Relaxed structures from a DFT study of these cases:
- atomic F on the Si-terminated Mo3Si(110) surface; 1.5 F atoms/nm²
- subsurface interstitial F under the Si-terminated Mo3Si(110) surface; 1.5 F atoms/nm²
- inward diffusion of F at the Si-terminated Mo3Si(110) surface; 1.5 F atoms/nm²
- outward diffusion of F at the Si-terminated Mo3Si(110) surface; 1.5 F atoms/nm²
- the transition state for diffusion of F into the Si-terminated Mo3Si(110) surface; 1.5 F atoms/nm²

They can include metastable forms, forms that only their symmetry keeps from distorting, and reference structures, such as a clean host or a free molecule. Many lattices were held, and may come from another functional. Learned potentials proposed many of the starting structures, and made any amorphous part.

A slab (1 F, 36 Mo and 16 Si atoms), relaxed in rev-vdW-DF2 with the first 16 atoms held:
53
Lattice="8.4742 0 0 -2.8247 7.9895 0 0 0 23.9" pbc="T T F"
Si 0 0 5.5
Si 4.237 0 5.5
Si -1.412 3.995 5.5
Si 2.825 3.995 5.5
Mo 6.356 1.498 6.365
Mo 0.706 2.497 6.365
Mo 0.706 5.493 6.365
Mo 3.531 6.491 6.365
Mo 2.119 0 7.23
Mo 3.531 1.997 7.23
Mo 4.943 3.995 7.23
Mo -2.119 5.992 7.23
Mo 7.768 0.499 8.095
Mo -0.706 3.495 8.095
Mo 2.119 4.494 8.095
Mo 2.119 7.49 8.095
Si 1.41 1.999 8.913
Si 5.65 1.991 8.915
Si -0.01 5.983 8.929
Si 4.23 5.992 8.937
Mo 3.502 0.503 9.849
Mo 3.559 3.483 9.847
Mo 6.345 4.5 9.832
Mo -2.112 7.45 9.826
Mo 2.092 6.054 10.629
Mo 6.378 0.014 10.678
Mo -0.685 1.991 10.65
Mo 0.712 4.001 10.686
Mo 1.989 1.425 11.476
Mo 5.088 2.464 11.469
Mo 4.957 5.487 11.574
Mo -0.703 6.484 11.568
Si 2.782 4.305 12.335
Si -1.394 4.012 12.435
Si 5.64 7.98 12.449
Si 1.425 7.977 12.474
F 3.284 2.593 12.83
Mo 6.419 1.451 13.35
Mo 0.57 2.523 13.317
Mo 0.793 5.449 13.329
Mo 3.474 6.574 13.329
Mo 2.169 0.037 14.157
Mo 4.999 3.968 14.231
Mo -2.104 5.976 14.153
Mo 3.672 1.864 14.801
Mo 7.891 0.428 15.124
Mo -0.723 3.557 15.136
Mo 2.21 4.481 15.164
Mo 2.097 7.495 15.216
Si 0.074 5.971 15.706
Si 4.232 6.012 15.699
Si 1.331 2.071 15.754
Si 5.91 1.927 15.857

A slab (1 F, 36 Mo and 16 Si atoms), relaxed in rev-vdW-DF2 with the first 16 atoms held:
53
Lattice="8.4742 0 0 -2.8247 7.9895 0 0 0 23.9" pbc="T T F"
Si 0 0 5.5
Si 4.237 0 5.5
Si -1.412 3.995 5.5
Si 2.825 3.995 5.5
Mo 6.356 1.498 6.365
Mo 0.706 2.497 6.365
Mo 0.706 5.493 6.365
Mo 3.531 6.491 6.365
Mo 2.119 0 7.23
Mo 3.531 1.997 7.23
Mo 4.943 3.995 7.23
Mo -2.119 5.992 7.23
Mo 7.768 0.499 8.095
Mo -0.706 3.495 8.095
Mo 2.119 4.494 8.095
Mo 2.119 7.49 8.095
Si 1.417 2.002 8.922
Si 5.652 1.992 8.913
Si -0.006 5.991 8.92
Si 4.233 5.986 8.934
Mo 3.509 0.507 9.847
Mo 6.339 4.501 9.836
Mo -2.106 7.469 9.826
Mo 3.551 3.473 9.868
Mo 2.098 6.019 10.638
Mo -0.688 1.988 10.654
Mo 0.674 4.002 10.659
Mo 3.553 7.983 10.671
Mo 2.042 1.483 11.524
Mo 5.078 2.454 11.475
Mo -0.716 6.475 11.546
Mo 4.93 5.473 11.572
Si 2.727 4.152 12.333
Si -1.412 3.995 12.443
Si 1.403 7.917 12.404
Si -2.817 7.971 12.417
F 3.714 2.386 13.235
Mo 6.5 1.429 13.31
Mo 0.633 2.554 13.313
Mo 0.766 5.455 13.3
Mo 3.449 6.54 13.291
Mo 2.173 0.118 14.125
Mo -2.112 6.012 14.117
Mo 4.96 3.96 14.224
Mo 7.871 0.406 15.077
Mo -0.781 3.615 15.087
Mo 2.151 4.503 15.136
Mo 2.039 7.576 15.106
Mo 3.532 1.937 15.273
Si 0.032 6.03 15.666
Si 4.209 5.996 15.661
Si 5.923 1.944 15.83
Si 1.161 2.109 15.849

A slab (1 F, 36 Mo and 16 Si atoms), relaxed in rev-vdW-DF2 with the first 16 atoms held:
53
Lattice="8.4742 0 0 -2.8247 7.9895 0 0 0 23.9" pbc="T T F"
Si 0 0 5.5
Si 4.237 0 5.5
Si -1.412 3.995 5.5
Si 2.825 3.995 5.5
Mo 6.356 1.498 6.365
Mo 0.706 2.497 6.365
Mo 0.706 5.493 6.365
Mo 3.531 6.491 6.365
Mo 2.119 0 7.23
Mo 3.531 1.997 7.23
Mo 4.943 3.995 7.23
Mo -2.119 5.992 7.23
Mo 7.768 0.499 8.095
Mo -0.706 3.495 8.095
Mo 2.119 4.494 8.095
Mo 2.119 7.49 8.095
Si 1.416 1.983 8.947
Si 5.654 1.995 8.933
Si 0.017 5.986 8.862
Si 4.247 5.991 8.943
Mo 3.508 0.517 9.849
Mo 3.548 3.483 9.832
Mo 6.335 4.513 9.84
Mo -2.103 7.474 9.829
Mo 0.735 3.959 10.643
Mo 2.15 5.982 10.65
Mo 6.347 0.007 10.68
Mo 7.762 2.007 10.692
Mo -0.594 6.368 11.339
Mo 2.092 1.476 11.629
Mo 4.952 2.517 11.56
Mo 4.948 5.533 11.606
Si 8.408 0.048 12.449
Si 4.272 0.093 12.409
Si 2.863 3.97 12.386
Si 7.007 4 12.439
Mo 6.389 1.494 13.344
Mo 0.913 5.298 13.283
F -0.643 6.636 13.35
Mo 3.399 6.6 13.33
Mo 0.562 2.587 13.358
Mo 3.402 2.021 14.177
Mo 4.84 4.058 14.173
Mo 6.021 6.163 14.37
Mo 1.736 0.286 14.508
Mo -0.883 3.659 15.116
Mo 1.935 7.589 15.097
Mo 2.133 4.486 15.21
Mo 7.631 0.588 15.299
Si 5.549 2.059 15.699
Si 0.029 5.969 15.766
Si 3.977 6.116 15.791
Si 1.162 2.269 15.867

A slab (1 F, 36 Mo and 16 Si atoms), relaxed in rev-vdW-DF2 with the first 16 atoms held:
53
Lattice="8.4742 0 0 -2.8247 7.9895 0 0 0 23.9" pbc="T T F"
Si 0 0 5.5
Si 4.237 0 5.5
Si -1.412 3.995 5.5
Si 2.825 3.995 5.5
Mo 6.356 1.498 6.365
Mo 0.706 2.497 6.365
Mo 0.706 5.493 6.365
Mo 3.531 6.491 6.365
Mo 2.119 0 7.23
Mo 3.531 1.997 7.23
Mo 4.943 3.995 7.23
Mo -2.119 5.992 7.23
Mo 7.768 0.499 8.095
Mo -0.706 3.495 8.095
Mo 2.119 4.494 8.095
Mo 2.119 7.49 8.095
Si 1.447 1.996 8.92
Si 5.645 1.982 8.933
Si 4.179 6.025 8.941
Si 0.032 5.981 8.95
Mo 6.239 4.672 9.673
Mo -2.072 7.454 9.816
Mo 3.503 0.49 9.861
Mo 3.537 3.452 9.866
Mo -0.517 1.831 10.61
Mo 6.351 0.007 10.694
Mo 0.773 3.954 10.679
Mo 2.106 5.984 10.693
F 6.687 3.395 11.312
Mo 2.101 1.443 11.613
Mo 4.901 5.528 11.565
Mo -0.724 6.477 11.588
Mo 4.769 2.386 11.664
Si 2.8 3.976 12.492
Si 1.405 7.945 12.475
Si 5.644 7.955 12.479
Si -1.322 4.15 12.904
Mo 0.628 2.514 13.335
Mo 0.798 5.44 13.332
Mo 3.447 6.525 13.327
Mo 6.42 1.403 13.366
Mo 3.529 1.964 14.207
Mo 4.915 3.976 14.189
Mo -0.706 7.978 14.183
Mo 6.295 6.042 14.266
Mo 7.813 0.434 15.155
Mo 2.175 4.416 15.156
Mo 2.038 7.529 15.169
Mo -0.737 3.485 15.262
Si 1.346 2.001 15.724
Si 5.697 1.954 15.744
Si 0.06 5.929 15.726
Si 4.115 6.013 15.737

A slab (1 F, 36 Mo and 16 Si atoms), relaxed in rev-vdW-DF2 with the first 16 atoms held:
53
Lattice="8.4742 0 0 -2.8247 7.9895 0 0 0 23.9" pbc="T T F"
Si 0 0 5.5
Si 4.237 0 5.5
Si -1.412 3.995 5.5
Si 2.825 3.995 5.5
Mo 6.356 1.498 6.365
Mo 0.706 2.497 6.365
Mo 0.706 5.493 6.365
Mo 3.531 6.491 6.365
Mo 2.119 0 7.23
Mo 3.531 1.997 7.23
Mo 4.943 3.995 7.23
Mo -2.119 5.992 7.23
Mo 7.768 0.499 8.095
Mo -0.706 3.495 8.095
Mo 2.119 4.494 8.095
Mo 2.119 7.49 8.095
Si 5.722 1.946 8.924
Si -0.016 6.004 8.931
Si 1.393 2.007 8.957
Si 4.222 6.007 8.957
Mo 3.732 3.353 9.656
Mo 3.483 0.518 9.837
Mo 6.322 4.533 9.838
Mo -2.108 7.483 9.851
Mo 6.347 0.005 10.697
Mo 7.761 2.004 10.697
Mo 0.507 4.051 10.652
Mo 1.999 6.161 10.652
F 2.561 4.181 11.152
Mo 2.117 1.443 11.618
Mo 4.962 2.483 11.587
Mo 4.995 5.513 11.618
Mo -0.751 6.523 11.623
Si 4.229 0.005 12.489
Si 8.451 0.016 12.476
Si 7.055 4.001 12.489
Si 2.872 3.962 12.962
Mo 6.428 1.447 13.326
Mo 0.642 2.563 13.326
Mo 0.76 5.455 13.346
Mo 3.447 6.53 13.326
Mo 2.1 0.005 14.197
Mo 6.345 6.008 14.197
Mo 3.573 1.935 14.261
Mo 5.016 3.976 14.261
Mo 7.843 0.447 15.16
Mo -0.761 3.544 15.158
Mo 2.055 7.525 15.158
Mo 2.127 4.488 15.298
Si 5.758 1.921 15.745
Si 1.346 2.049 15.733
Si 0.038 5.966 15.724
Si 4.167 6.038 15.733

A slab (1 F, 36 Mo and 16 Si atoms), relaxed in rev-vdW-DF2 with the first 16 atoms held:
53
Lattice="8.4742 0 0 -2.8247 7.9895 0 0 0 23.9" pbc="T T F"
Si 0 0 5.5
Si 4.237 0 5.5
Si -1.412 3.995 5.5
Si 2.825 3.995 5.5
Mo 6.356 1.498 6.365
Mo 0.706 2.497 6.365
Mo 0.706 5.493 6.365
Mo 3.531 6.491 6.365
Mo 2.119 0 7.23
Mo 3.531 1.997 7.23
Mo 4.943 3.995 7.23
Mo -2.119 5.992 7.23
Mo 7.768 0.499 8.095
Mo -0.706 3.495 8.095
Mo 2.119 4.494 8.095
Mo 2.119 7.49 8.095
Si 1.442 1.976 8.839
Si 5.589 1.984 8.904
Si 4.233 5.995 8.942
Si -0.007 6.054 8.903
Mo 6.296 4.536 9.803
Mo 3.548 0.488 9.901
Mo 3.542 3.449 9.901
Mo -2.071 7.496 9.901
Mo 7.562 2.06 10.534
Mo 0.578 4.169 10.533
Mo 2.173 5.961 10.713
Mo 3.578 7.949 10.713
F 0.88 2.376 11.447
Mo 5.027 2.448 11.616
Mo 5.01 5.446 11.612
Mo -0.632 6.429 11.616
Mo 2.462 1.254 11.904
Si -1.33 3.936 12.521
Si 2.97 3.94 12.542
Si -2.725 7.872 12.542
Si 1.623 7.841 12.569
Mo 6.582 1.386 13.345
Mo 0.887 5.316 13.345
Mo 3.586 6.453 13.391
Mo 0.762 2.456 13.593
Mo 5.073 3.898 14.221
Mo -1.985 5.902 14.221
Mo 3.687 1.891 14.317
Mo -0.554 7.878 14.318
Mo 7.975 0.345 15.202
Mo 2.333 4.351 15.202
Mo 2.188 7.441 15.211
Mo -0.614 3.43 15.309
Si 5.881 1.839 15.749
Si 0.227 5.827 15.749
Si 4.325 5.93 15.768
Si 1.521 1.921 15.89

A slab (1 F, 36 Mo and 16 Si atoms), relaxed in rev-vdW-DF2 with the first 16 atoms held:
53
Lattice="8.4742 0 0 -2.8247 7.9895 0 0 0 23.9" pbc="T T F"
Si 0 0 5.5
Si 4.237 0 5.5
Si -1.412 3.995 5.5
Si 2.825 3.995 5.5
Mo 6.356 1.498 6.365
Mo 0.706 2.497 6.365
Mo 0.706 5.493 6.365
Mo 3.531 6.491 6.365
Mo 2.119 0 7.23
Mo 3.531 1.997 7.23
Mo 4.943 3.995 7.23
Mo -2.119 5.992 7.23
Mo 7.768 0.499 8.095
Mo -0.706 3.495 8.095
Mo 2.119 4.494 8.095
Mo 2.119 7.49 8.095
Si 1.405 2.009 8.946
Si 5.634 2.042 8.893
Si 4.248 5.987 8.948
Si 0.015 5.993 8.965
Mo 3.497 0.518 9.828
Mo 6.354 4.477 9.844
Mo -2.067 7.48 9.812
Mo 3.551 3.473 9.851
Mo 6.202 0.122 10.493
Mo -0.707 2.002 10.69
Mo 0.71 3.989 10.705
Mo 2.12 5.989 10.688
Mo 2.188 1.55 11.581
Mo 4.951 2.463 11.593
Mo 4.963 5.276 11.587
Mo -0.717 6.497 11.609
F 4.581 7.285 12.014
Si -1.386 3.978 12.485
Si 2.84 4.005 12.475
Si 1.421 7.967 12.473
Si 0.357 0.232 12.666
Mo 6.423 1.471 13.348
Mo 0.671 2.621 13.365
Mo 0.788 5.427 13.357
Mo 3.346 6.453 13.49
Mo 3.557 1.998 14.179
Mo 4.965 3.972 14.221
Mo -2.085 5.959 14.206
Mo -0.602 7.955 14.285
Mo 7.847 0.418 15.123
Mo -0.758 3.509 15.193
Mo 2.2 4.425 15.198
Mo 2.049 7.512 15.232
Si 5.732 1.926 15.734
Si 1.369 2.017 15.733
Si 0.079 5.879 15.764
Si 4.233 5.992 15.792

A slab (1 F, 36 Mo and 16 Si atoms), relaxed in rev-vdW-DF2 with the first 16 atoms held:
53
Lattice="8.4742 0 0 -2.8247 7.9895 0 0 0 23.9" pbc="T T F"
Si 0 0 5.5
Si 4.237 0 5.5
Si -1.412 3.995 5.5
Si 2.825 3.995 5.5
Mo 6.356 1.498 6.365
Mo 0.706 2.497 6.365
Mo 0.706 5.493 6.365
Mo 3.531 6.491 6.365
Mo 2.119 0 7.23
Mo 3.531 1.997 7.23
Mo 4.943 3.995 7.23
Mo -2.119 5.992 7.23
Mo 7.768 0.499 8.095
Mo -0.706 3.495 8.095
Mo 2.119 4.494 8.095
Mo 2.119 7.49 8.095
Si 1.41 2 8.932
Si 5.65 1.997 8.93
Si 0.002 5.991 8.93
Si 4.233 5.993 8.932
Mo 3.513 0.514 9.833
Mo 3.548 3.483 9.838
Mo 6.336 4.506 9.833
Mo -2.1 7.477 9.836
Mo 6.355 0 10.663
Mo -0.706 1.998 10.663
Mo 0.706 3.997 10.676
Mo 2.116 5.991 10.676
Mo 2.113 1.503 11.549
Mo 4.95 2.492 11.549
Mo 4.937 5.496 11.549
Mo -0.7 6.487 11.551
Si 4.235 0.007 12.416
Si 2.823 3.996 12.433
Si 7.054 3.994 12.415
Si -2.822 7.988 12.415
Mo 6.44 1.438 13.27
Mo 0.627 2.55 13.261
Mo 0.77 5.447 13.288
Mo 3.453 6.548 13.262
Mo 3.532 1.995 14.117
Mo 4.946 3.994 14.117
Mo -2.111 5.993 14.114
Mo -0.705 7.981 14.114
Mo 7.839 0.449 15.08
Mo -0.761 3.55 15.054
Mo 2.143 4.476 15.065
Mo 2.049 7.524 15.054
Si 1.349 2.05 15.643
Si 5.715 1.951 15.638
Si 4.167 6.034 15.644
Si 0.003 5.99 15.797
F -0.324 6.212 17.399

A slab (1 F, 36 Mo and 16 Si atoms), relaxed in rev-vdW-DF2 with the first 16 atoms held:
53
Lattice="8.4742 0 0 -2.8247 7.9895 0 0 0 23.9" pbc="T T F"
Si 0 0 5.5
Si 4.237 0 5.5
Si -1.412 3.995 5.5
Si 2.825 3.995 5.5
Mo 6.356 1.498 6.365
Mo 0.706 2.497 6.365
Mo 0.706 5.493 6.365
Mo 3.531 6.491 6.365
Mo 2.119 0 7.23
Mo 3.531 1.997 7.23
Mo 4.943 3.995 7.23
Mo -2.119 5.992 7.23
Mo 7.768 0.499 8.095
Mo -0.706 3.495 8.095
Mo 2.119 4.494 8.095
Mo 2.119 7.49 8.095
Si 1.414 1.993 8.921
Si 5.653 2.003 8.922
Si -0.005 5.986 8.935
Si 4.231 5.993 8.915
Mo 3.507 0.504 9.825
Mo 3.546 3.478 9.847
Mo -2.106 7.476 9.835
Mo 6.328 4.506 9.867
Mo 0.734 3.985 10.638
Mo 6.341 0.013 10.653
Mo -0.688 1.97 10.659
Mo 2.105 6.009 10.671
Mo 2.107 1.484 11.546
Mo 4.958 2.42 11.524
Mo 4.863 5.603 11.478
Mo -0.719 6.473 11.573
Si -1.241 3.957 12.337
Si 0.001 0.001 12.442
Si 4.218 0.002 12.415
Si 2.757 3.96 12.4
Mo 6.435 1.452 13.311
Mo 0.651 2.541 13.297
F 5.22 4.304 13.266
Mo 0.78 5.432 13.289
Mo 3.418 6.609 13.306
Mo 2.138 0.015 14.115
Mo 3.63 2.092 14.125
Mo 6.316 5.991 14.224
Mo 7.91 0.467 15.084
Mo -0.71 3.529 15.132
Mo 2.235 4.447 15.099
Mo 1.994 7.558 15.073
Mo 4.895 3.975 15.307
Si 1.439 2.042 15.662
Si 0.013 5.968 15.658
Si 4.096 6.234 15.827
Si 5.843 1.79 15.852

A slab (1 F, 36 Mo and 16 Si atoms), relaxed in rev-vdW-DF2 with the first 16 atoms held:
53
Lattice="8.4742 0 0 -2.8247 7.9895 0 0 0 23.9" pbc="T T F"
Si 0 0 5.5
Si 4.237 0 5.5
Si -1.412 3.995 5.5
Si 2.825 3.995 5.5
Mo 6.356 1.498 6.365
Mo 0.706 2.497 6.365
Mo 0.706 5.493 6.365
Mo 3.531 6.491 6.365
Mo 2.119 0 7.23
Mo 3.531 1.997 7.23
Mo 4.943 3.995 7.23
Mo -2.119 5.992 7.23
Mo 7.768 0.499 8.095
Mo -0.706 3.495 8.095
Mo 2.119 4.494 8.095
Mo 2.119 7.49 8.095
Si 1.414 2.003 8.93
Si 5.652 2.002 8.932
Si -0.002 5.986 8.931
Si 4.235 5.988 8.932
Mo 3.507 0.505 9.824
Mo 3.549 3.484 9.849
Mo 6.338 4.506 9.849
Mo -2.095 7.485 9.825
Mo 6.356 0 10.657
Mo -0.686 1.983 10.672
Mo 0.706 3.994 10.661
Mo 2.099 6.005 10.674
Mo 4.98 2.434 11.527
Mo 4.907 5.556 11.526
Mo 2.122 1.498 11.552
Mo -0.711 6.489 11.554
Si 4.213 0.034 12.426
Si -1.384 4.009 12.404
Si 2.797 3.98 12.408
Si -2.802 7.954 12.433
Mo 6.471 1.416 13.271
Mo 0.637 2.567 13.27
Mo 0.773 5.425 13.271
Mo 3.416 6.575 13.271
F 4.953 4.005 13.85
Mo 2.12 0.002 14.068
Mo 3.691 2.176 14.224
Mo 6.203 5.816 14.23
Mo 7.929 0.428 15.021
Mo 1.957 7.57 15.01
Mo -0.716 3.509 15.148
Mo 2.142 4.487 15.149
Si 1.455 2.016 15.614
Si -0.036 5.981 15.618
Si 5.885 1.764 15.81
Mo 4.912 3.987 15.849
Si 4.013 6.24 15.806
